Relaxed structures: Ia-3 La2O3(110) on P21/c LaTaO4(100)

1 cell of La2O3(110) on 2 of LaTaO4(100), with [1-1-1] along [011]; the film is strained by −1.9% and −2.7% in the plane and +2.5% along its normal. The learned potential PET-MAD placed the film on the substrate, for up to three pairs of terminations. DFT then relaxed up to 6 Å on each side of the interface, with the rest of the substrate held and the rest of the film rigid, and the same atoms of each slab alone.

The interface (64 La, 156 O and 24 Ta atoms), relaxed in r2SCAN+rVV10:
244
Lattice="5.5612 7.7989 0 -5.5612 7.7989 0 0 0 56" pbc="T T F"
O 0.044 1.826 7.445
O -2.824 5.723 7.445
O 2.738 5.723 7.445
O 0.044 9.625 7.445
O -0.059 5.449 7.761
O -2.72 9.348 7.761
O 2.841 9.348 7.761
O -0.059 13.248 7.761
La -1.456 3.585 8.057
La -1.324 7.484 8.065
La 4.237 7.484 8.065
La -1.456 11.384 8.057
Ta 1.468 5.61 8.873
Ta -4.247 9.511 8.872
Ta 1.314 9.511 8.872
Ta 1.468 13.409 8.873
O 1.811 3.674 8.966
O -4.59 7.573 8.963
O 0.972 7.573 8.963
O 1.811 11.473 8.966
O -0.446 2.254 9.894
O -2.334 6.155 9.895
O 3.227 6.155 9.895
O -0.446 10.053 9.894
O 0.441 5.376 10.605
O -3.22 9.274 10.605
O 2.341 9.274 10.605
O 0.441 13.175 10.605
O -1.855 3.927 11.496
Ta -1.291 5.817 11.515
O -0.924 7.826 11.495
O 4.637 7.826 11.495
Ta -1.488 9.716 11.514
Ta 4.073 9.716 11.514
O -1.855 11.726 11.496
Ta -1.292 13.617 11.515
O -0.055 2.197 12.775
La 1.509 4.004 12.824
O -2.725 6.096 12.775
O 2.836 6.096 12.775
La -4.29 7.903 12.824
La 1.271 7.903 12.824
O -0.056 9.996 12.775
La 1.509 11.802 12.824
O -0.092 5.783 13.117
O -2.689 9.683 13.117
O 2.873 9.683 13.117
O -0.092 13.582 13.117
O 0.092 0.253 14.868
O -2.873 4.153 14.868
O 2.689 4.153 14.868
O 0.092 8.052 14.868
O 0.055 3.839 15.21
La -1.271 5.932 15.161
O -2.836 7.739 15.21
O 2.725 7.739 15.21
La -1.509 9.832 15.161
La 4.052 9.832 15.161
O 0.055 11.639 15.21
La -1.271 13.731 15.161
Ta 1.479 4.077 16.473
O 0.921 6.011 16.478
Ta -4.26 7.976 16.473
Ta 1.301 7.976 16.473
O -3.702 9.91 16.478
O 1.86 9.91 16.478
Ta 1.479 11.876 16.473
O 0.921 13.809 16.478
O -0.471 0.714 17.322
O -2.31 4.613 17.322
O 3.252 4.613 17.322
O -0.471 8.512 17.322
O 0.471 3.814 18.129
O -3.252 7.713 18.129
O 2.31 7.713 18.129
O 0.471 11.613 18.129
Ta -1.301 4.35 18.979
O -0.921 6.316 18.973
Ta -1.479 8.249 18.979
Ta 4.082 8.249 18.979
O -1.86 10.215 18.973
O 3.702 10.215 18.973
Ta -1.301 12.149 18.979
O -0.921 14.115 18.973
O -0.056 0.688 20.242
O -2.725 4.587 20.242
O 2.836 4.587 20.242
O -0.055 8.487 20.242
La 1.509 2.494 20.291
La -4.29 6.394 20.291
La 1.271 6.394 20.291
La 1.509 10.293 20.291
O -0.092 4.274 20.583
O -2.689 8.174 20.583
O 2.873 8.174 20.583
O -0.092 12.073 20.583
O 0.092 6.543 22.334
O -2.873 10.442 22.334
O 2.689 10.442 22.334
O 0.092 14.342 22.334
La -1.271 4.423 22.627
La -1.509 8.323 22.627
La 4.052 8.323 22.627
La -1.271 12.222 22.627
O 0.055 2.33 22.676
O -2.836 6.23 22.676
O 2.725 6.23 22.676
O 0.056 10.129 22.676
Ta 1.469 2.565 23.938
O 0.925 4.492 23.933
Ta -4.249 6.474 23.934
Ta 1.301 6.463 23.944
O -3.701 8.391 23.928
Ta 1.48 10.369 23.944
O 1.853 8.405 23.953
O 0.922 12.303 23.956
O -0.458 6.982 24.848
O -2.297 10.834 24.784
O 3.229 10.917 24.843
O -0.478 14.786 24.764
O 2.34 6.176 25.543
O 0.439 2.265 25.553
O -3.219 6.197 25.586
O 0.454 10.108 25.589
Ta 4.086 6.647 26.398
Ta -1.345 10.513 26.44
O -0.941 12.541 26.437
Ta -1.25 2.799 26.469
O -0.889 4.797 26.493
Ta -1.473 6.662 26.499
O -1.904 8.647 26.5
O 3.739 8.69 26.464
La 1.216 12.603 27.612
O -2.743 10.88 27.72
O -0.035 14.7 27.659
O -0.065 7.024 27.827
La 1.658 8.746 27.754
O 2.885 10.857 27.813
O -0.043 2.772 28.018
O 2.875 6.635 27.972
La -4.047 8.743 27.988
O -0.102 10.404 28.044
La 1.204 4.874 28.083
O -2.688 6.502 28.106
O 0.288 12.729 29.804
O 0.05 0.861 29.905
La 4.231 6.798 29.924
La -1.394 10.912 29.92
O -0.26 4.843 29.971
O 2.504 8.7 30.018
O -2.653 8.902 30.006
La -1.348 2.733 30.126
La -1.336 6.896 30.076
O 2.687 4.854 30.218
O 0.189 7.048 31.911
La -4.189 8.563 31.853
La 1.144 4.884 32.039
O -2.757 6.549 31.95
O -0.255 10.573 31.962
O 2.802 11 32.126
La 1.127 12.656 32.052
O 0.152 2.763 32.162
O -0.285 14.664 32.191
La 1.497 8.97 32.264
O 2.816 4.822 33.785
La -1.361 7.027 33.87
O -2.94 8.93 33.911
O 3.089 8.629 34.016
La -1.339 2.931 34.09
La -1.311 10.716 34.146
O -0.174 5.018 34.179
O 0.307 12.511 34.327
La 4.269 6.615 34.361
O 0.108 8.793 34.41
La 1.448 4.68 35.908
O -2.411 6.713 36.026
O 2.716 10.91 36.007
O 0.105 2.628 36.064
La -3.767 8.765 36.16
La 1.73 8.766 36.163
O 2.718 6.63 36.316
O -2.416 10.837 36.299
O 0.105 14.912 36.26
La 1.456 12.859 36.415
O 0.091 8.745 37.911
La -1.28 3.107 37.963
O 0.288 5.028 37.998
O -0.166 12.533 38.142
La -1.326 6.821 38.215
La 4.235 6.823 38.214
O 3.073 8.914 38.285
O -2.938 8.615 38.434
O -2.744 4.903 38.516
La -1.37 10.535 38.468
La 1.453 8.584 40.014
O -0.241 2.806 40.132
O 0.192 14.811 40.114
O 2.807 6.534 40.167
La 1.119 4.88 40.27
La 1.179 12.676 40.266
O -0.238 6.935 40.407
O 0.193 10.533 40.42
O -2.758 11.015 40.366
La -4.1 8.963 40.521
O -2.744 4.836 42.019
La 4.2 7.012 42.064
O 2.619 8.924 42.103
La -1.324 2.922 42.322
O -2.489 8.63 42.25
La -1.326 10.716 42.321
O -0.172 12.809 42.393
O 0.291 4.721 42.536
O 0.092 1.008 42.62
La -1.292 6.629 42.576
La 1.474 12.482 44.115
O 3.121 6.685 44.202
O 0.114 10.415 44.24
O -2.86 10.905 44.195
O 0.119 7.108 44.447
La -3.839 8.751 44.357
La 1.793 8.772 44.353
O -2.828 6.631 44.524
O 3.184 10.837 44.526
La 1.436 5.056 44.579
O 0.094 0.903 46.137
La -1.299 10.86 46.129
O 0.268 12.788 46.161
O -0.105 4.763 46.412
La 4.222 6.806 46.389
La -1.316 6.868 46.483
O -2.544 8.914 46.47
O 2.596 8.623 46.638
La -1.359 2.76 46.743
O 2.811 4.874 46.755
O -2.924 6.461 48.058
La -4.193 8.48 48.138
O -0.174 10.482 48.164
La 1.207 4.855 48.348
O 0.383 6.978 48.304
La 1.075 12.655 48.349
O 2.702 10.945 48.434
O 0.451 2.787 48.493
O -0.287 14.658 48.478
La 1.431 9.009 48.599

The strained slab of Ia-3 La2O3(110) alone (40 La and 60 O atoms), relaxed in r2SCAN+rVV10:
100
Lattice="5.5612 7.7989 0 -5.5612 7.7989 0 0 0 32" pbc="T T F"
O 0.014 0.895 6.59
La -1.194 10.979 6.643
O 0.285 12.765 6.643
O -0.443 4.748 6.81
La -1.269 6.815 6.894
La 4.281 6.821 6.862
O -2.224 8.93 6.893
La -1.356 2.646 7.072
O 2.697 8.53 7.146
O 2.967 4.766 7.242
La -4.057 8.611 8.418
O -2.71 6.551 8.633
O 0.163 7.005 8.638
La 1.159 4.841 8.748
O -0.23 10.63 8.685
La 1.154 12.67 8.821
O 0.167 2.707 8.921
O -0.213 14.722 8.942
O 2.811 10.979 8.961
La 1.484 8.949 9.084
O 2.8 4.835 10.567
La -1.38 7.009 10.63
O -2.957 8.915 10.633
O 3.077 8.614 10.821
La -1.307 2.897 10.878
O -0.174 5.003 10.92
La -1.347 10.719 10.868
La 4.279 6.615 11.119
O 0.286 12.506 11.092
O 0.064 8.774 11.184
La 1.449 4.675 12.666
O 0.107 2.623 12.823
O -2.409 6.708 12.785
O 2.718 10.905 12.766
La -3.765 8.76 12.919
La 1.732 8.761 12.922
O 0.107 14.907 13.019
O 2.72 6.625 13.074
O -2.414 10.832 13.058
La 1.458 12.854 13.174
La -1.279 3.102 14.722
O 0.092 8.739 14.67
O 0.29 5.023 14.757
O -0.164 12.528 14.9
La -1.324 6.816 14.974
La 4.237 6.818 14.973
O 3.075 8.909 15.044
O -2.936 8.61 15.193
La -1.368 10.53 15.227
O -2.742 4.898 15.275
La 1.455 8.579 16.773
O -0.24 2.801 16.891
O 2.809 6.529 16.926
O 0.194 14.806 16.873
La 1.121 4.875 17.029
La 1.18 12.671 17.025
O -2.757 11.01 17.125
O -0.236 6.93 17.166
O 0.195 10.528 17.179
La -4.098 8.958 17.28
O -2.743 4.831 18.778
La 4.202 7.007 18.823
O 2.621 8.919 18.862
O -2.487 8.624 19.009
La -1.322 2.917 19.081
La -1.324 10.711 19.08
O -0.17 12.804 19.152
O 0.293 4.716 19.295
La -1.29 6.624 19.335
O 0.094 1.003 19.379
La 1.476 12.477 20.873
O 3.123 6.68 20.961
O 0.116 10.41 20.999
O -2.858 10.9 20.954
La -3.838 8.746 21.116
La 1.795 8.767 21.112
O 0.121 7.103 21.206
La 1.438 5.051 21.338
O -2.826 6.626 21.283
O 3.186 10.832 21.285
O 0.096 0.898 22.896
La -1.297 10.855 22.887
O 0.27 12.783 22.919
La 4.224 6.801 23.148
O -0.103 4.758 23.171
La -1.314 6.863 23.242
O -2.542 8.909 23.229
O 2.598 8.618 23.397
La -1.357 2.755 23.502
O 2.813 4.869 23.514
O -2.922 6.456 24.817
La -4.191 8.475 24.897
O -0.172 10.477 24.923
La 1.209 4.85 25.107
O 0.385 6.973 25.063
La 1.077 12.65 25.108
O 2.704 10.94 25.192
O -0.285 14.653 25.237
O 0.452 2.782 25.253
La 1.433 9.004 25.358

The interface (64 La, 156 O and 24 Ta atoms), relaxed in r2SCAN+rVV10:
244
Lattice="5.5612 7.7989 0 -5.5612 7.7989 0 0 0 56" pbc="T T F"
O 0.044 1.826 7.447
O -2.824 5.723 7.448
O 2.738 5.723 7.448
O 0.044 9.625 7.447
O -0.059 5.449 7.763
O -2.72 9.348 7.763
O 2.841 9.348 7.763
O -0.059 13.248 7.763
La -1.456 3.585 8.059
La -1.324 7.484 8.067
La 4.237 7.484 8.067
La -1.456 11.384 8.059
Ta 1.468 5.61 8.876
Ta -4.247 9.511 8.874
Ta 1.314 9.511 8.874
Ta 1.468 13.409 8.876
O 1.811 3.674 8.969
O -4.59 7.573 8.965
O 0.972 7.573 8.965
O 1.811 11.473 8.969
O -0.446 2.254 9.896
O -2.334 6.155 9.898
O 3.227 6.155 9.898
O -0.446 10.053 9.896
O 0.441 5.376 10.608
O -3.22 9.274 10.607
O 2.341 9.274 10.607
O 0.441 13.175 10.608
O -1.855 3.927 11.499
Ta -1.291 5.817 11.517
O -0.924 7.826 11.497
O 4.637 7.826 11.497
Ta -1.488 9.716 11.516
Ta 4.073 9.716 11.516
O -1.855 11.726 11.499
Ta -1.292 13.617 11.517
O -0.055 2.197 12.777
La 1.509 4.004 12.826
O -2.725 6.096 12.777
O 2.836 6.096 12.777
La -4.29 7.903 12.826
La 1.271 7.903 12.826
O -0.056 9.996 12.777
La 1.509 11.802 12.826
O -0.092 5.783 13.119
O -2.689 9.683 13.119
O 2.873 9.683 13.119
O -0.092 13.582 13.119
O 0.092 0.253 14.87
O -2.873 4.153 14.87
O 2.689 4.153 14.87
O 0.092 8.052 14.87
O 0.055 3.839 15.212
La -1.271 5.932 15.163
O -2.836 7.739 15.212
O 2.725 7.739 15.212
La -1.509 9.832 15.163
La 4.052 9.832 15.163
O 0.055 11.639 15.212
La -1.271 13.731 15.163
Ta 1.479 4.077 16.475
O 0.921 6.011 16.48
Ta -4.26 7.976 16.475
Ta 1.301 7.976 16.475
O -3.702 9.91 16.48
O 1.86 9.91 16.48
Ta 1.479 11.876 16.475
O 0.921 13.809 16.48
O -0.471 0.714 17.325
O -2.31 4.613 17.325
O 3.252 4.613 17.325
O -0.471 8.512 17.325
O 0.471 3.814 18.131
O -3.252 7.713 18.131
O 2.31 7.713 18.131
O 0.471 11.613 18.131
Ta -1.301 4.35 18.981
O -0.921 6.316 18.976
Ta -1.479 8.249 18.981
Ta 4.082 8.249 18.981
O -1.86 10.215 18.976
O 3.702 10.215 18.976
Ta -1.301 12.149 18.981
O -0.921 14.115 18.976
O -0.056 0.688 20.244
O -2.725 4.587 20.244
O 2.836 4.587 20.244
O -0.055 8.487 20.244
La 1.509 2.494 20.293
La -4.29 6.394 20.293
La 1.271 6.394 20.293
La 1.509 10.293 20.293
O -0.092 4.274 20.586
O -2.689 8.174 20.586
O 2.873 8.174 20.586
O -0.092 12.073 20.586
O 0.092 6.543 22.337
O -2.873 10.442 22.337
O 2.689 10.442 22.337
O 0.092 14.342 22.337
La -1.271 4.423 22.629
La -1.509 8.323 22.629
La 4.052 8.323 22.629
La -1.271 12.222 22.629
O 0.055 2.33 22.678
O -2.836 6.23 22.678
O 2.725 6.23 22.678
O 0.056 10.129 22.678
Ta 1.478 2.565 23.947
O 0.918 4.496 23.942
Ta -4.244 6.462 23.938
Ta 1.303 6.469 23.941
O -3.715 8.399 23.943
Ta 1.47 10.376 23.936
O 0.911 12.291 23.938
O 1.867 8.404 23.966
O -2.309 10.863 24.822
O 3.259 10.907 24.771
O -0.47 14.785 24.767
O -0.415 7.013 24.872
O 2.366 6.139 25.537
O -3.183 6.176 25.525
O 0.475 2.335 25.617
O 0.468 10.103 25.608
Ta -1.3 2.871 26.409
O -0.92 4.815 26.419
Ta 4.129 6.726 26.416
O 3.77 8.712 26.441
Ta -1.532 6.729 26.486
O -1.831 8.674 26.486
Ta -1.302 10.602 26.487
O -0.954 12.565 26.529
La 1.34 4.876 27.621
La 1.493 8.761 27.628
O -2.768 10.825 27.71
O 2.78 10.841 27.651
O -0.067 14.717 27.711
O 2.801 6.742 27.916
O -0.145 6.896 27.907
O -2.82 6.654 27.997
La -4.13 8.79 27.976
O -0.119 2.907 28.078
O -0.148 10.451 28.148
La 1.176 12.638 28.106
La -1.566 2.719 29.902
O 2.205 4.803 29.889
O 2.333 8.842 29.942
O -2.734 8.854 29.898
O -0.105 0.78 30.043
La 3.841 6.832 29.985
O -2.811 4.723 30.121
La -1.683 6.794 30.078
La -1.587 10.914 30.117
O -0.163 12.862 30.061
O -0.071 6.798 31.786
La -4.278 8.962 31.848
O -0.328 3.12 31.897
O 0.124 10.565 31.927
La 1.256 12.662 32.026
La 1.349 4.89 32.09
O -3.063 6.933 32.108
O 2.968 6.713 32.246
La 1.347 8.602 32.261
O -2.814 10.764 32.311
La -1.477 6.625 33.866
O -0.229 12.855 33.944
O 0.222 0.856 33.991
O -2.847 4.577 33.99
La -1.145 2.933 34.133
La -1.19 10.713 34.079
O -0.199 8.584 34.233
O 2.727 9.068 34.185
O 0.204 5.001 34.278
La 4.08 7.022 34.362
O -2.644 6.974 35.944
O -2.841 10.69 35.857
La 1.349 12.852 35.909
O 2.463 6.679 36.088
La -4.258 8.766 36.161
La 1.303 8.769 36.16
O 0.141 10.86 36.232
O -0.309 2.762 36.38
La 1.26 4.681 36.414
O -0.115 14.647 36.462
La -1.479 10.53 37.96
O -3.173 4.752 38.079
O -0.125 8.48 38.113
O 2.821 8.958 38.06
La -1.813 6.825 38.217
La 3.808 6.822 38.212
O -0.129 5.162 38.312
O 2.822 4.68 38.367
O -3.17 8.881 38.354
La -1.471 3.11 38.467
La 1.268 8.958 40.01
O -0.313 10.869 40.049
O -0.115 14.581 39.966
O 0.14 2.776 40.197
La 1.304 4.863 40.267
O 2.458 6.956 40.339
La 1.305 12.667 40.268
O -2.64 6.666 40.482
La -4.224 8.575 40.522
O 2.721 10.752 40.567
La 4.077 6.626 42.065
O 2.734 4.573 42.222
O -0.216 5.057 42.164
O 0.218 8.659 42.183
La -1.202 2.913 42.321
La -1.137 10.711 42.317
O -2.827 9.059 42.418
O -0.214 0.777 42.473
O 0.213 12.782 42.456
La -1.476 7.006 42.573
O 2.699 10.713 44.045
La 1.349 5.056 44.111
O 2.908 6.977 44.124
O -3.095 6.679 44.311
La -4.234 8.782 44.348
O 0.155 3.065 44.405
La 1.291 8.76 44.358
O -0.319 10.565 44.602
La 1.255 12.483 44.584
O -0.128 6.848 44.664
La -1.443 2.745 46.135
O -0.113 0.703 46.257
O 2.44 4.744 46.26
O -2.763 8.972 46.294
La 3.807 6.804 46.376
La -1.747 6.847 46.476
O 2.409 8.846 46.528
O -2.77 4.68 46.596
O -0.069 12.924 46.598
La -1.408 10.843 46.801
O 0.025 6.917 47.993
O -0.26 3.159 48.072
La -4.297 9.032 48.136
La 1.353 4.851 48.318
La 1.367 12.677 48.344
O -3.377 6.937 48.425
O 0.439 10.564 48.377
O 2.943 6.711 48.543
La 1.464 8.5 48.587
O -2.905 10.776 48.599

The strained slab of Ia-3 La2O3(110) alone (40 La and 60 O atoms), relaxed in r2SCAN+rVV10:
100
Lattice="5.5612 7.7989 0 -5.5612 7.7989 0 0 0 32" pbc="T T F"
La -1.508 2.669 6.627
O 2.353 4.826 6.723
O -2.504 8.907 6.725
O -0.26 0.737 6.783
La 3.676 6.831 6.844
O -2.564 4.706 6.937
La -1.752 6.827 6.895
O 2.464 9.004 7.045
La -1.562 11.004 7.087
O -0.328 13.032 7.176
O -0.128 6.812 8.486
La -4.295 8.935 8.467
O -0.349 3.059 8.577
La 1.309 12.621 8.74
La 1.28 4.88 8.81
O -3.052 6.93 8.813
O 0.091 10.577 8.761
O 2.886 6.694 9.049
La 1.323 8.616 9.097
O -2.848 10.788 9.078
La -1.5 6.62 10.642
O 0.255 0.847 10.704
O -0.202 12.857 10.718
O -2.811 4.577 10.779
La -1.13 2.91 10.872
La -1.205 10.737 10.873
O 0.193 5 11.018
O -0.238 8.582 11.039
O 2.739 9.07 10.986
La 4.101 7.011 11.114
O -2.848 10.689 12.618
O -2.65 6.973 12.704
La 1.342 12.851 12.669
O 2.457 6.679 12.848
La -4.264 8.765 12.921
La 1.297 8.768 12.921
O 0.135 10.859 12.992
O -0.315 2.761 13.14
La 1.254 4.681 13.174
O -0.121 14.646 13.222
La -1.485 10.529 14.72
O -3.18 4.751 14.839
O 2.815 8.957 14.82
O -0.131 8.479 14.873
La -1.819 6.825 14.977
La 3.801 6.822 14.972
O 2.816 4.679 15.127
O -0.135 5.161 15.072
O -3.176 8.88 15.114
La -1.477 3.109 15.227
O -0.121 14.58 16.726
La 1.262 8.957 16.77
O -0.319 10.869 16.809
O 0.134 2.776 16.957
La 1.298 4.862 17.027
La 1.299 12.666 17.028
O 2.451 6.955 17.099
O -2.647 6.665 17.242
La -4.23 8.574 17.282
O 2.715 10.752 17.327
La 4.071 6.625 18.825
O -0.222 5.056 18.924
O 0.212 8.658 18.944
O 2.728 4.572 18.982
La -1.208 2.912 19.081
La -1.143 10.71 19.078
O -0.22 0.776 19.233
O -2.833 9.058 19.178
O 0.207 12.782 19.216
La -1.482 7.005 19.333
O 2.693 10.712 20.805
La 1.343 5.055 20.871
O 2.902 6.976 20.884
O -3.101 6.678 21.071
La -4.24 8.781 21.108
La 1.284 8.76 21.118
O 0.149 3.064 21.165
La 1.249 12.483 21.344
O -0.134 6.848 21.424
O -0.325 10.564 21.362
La -1.449 2.744 22.896
O -0.119 0.702 23.017
O 2.433 4.743 23.02
La 3.801 6.803 23.137
O -2.769 8.972 23.054
La -1.753 6.846 23.236
O 2.403 8.845 23.288
O -2.776 4.679 23.357
O -0.075 12.924 23.358
La -1.414 10.843 23.561
O -0.266 3.158 24.832
O 0.019 6.916 24.753
La -4.303 9.031 24.897
La 1.347 4.85 25.078
O 0.433 10.563 25.137
La 1.361 12.676 25.105
O -3.383 6.936 25.185
O 2.937 6.711 25.303
La 1.458 8.499 25.347
O -2.911 10.775 25.359
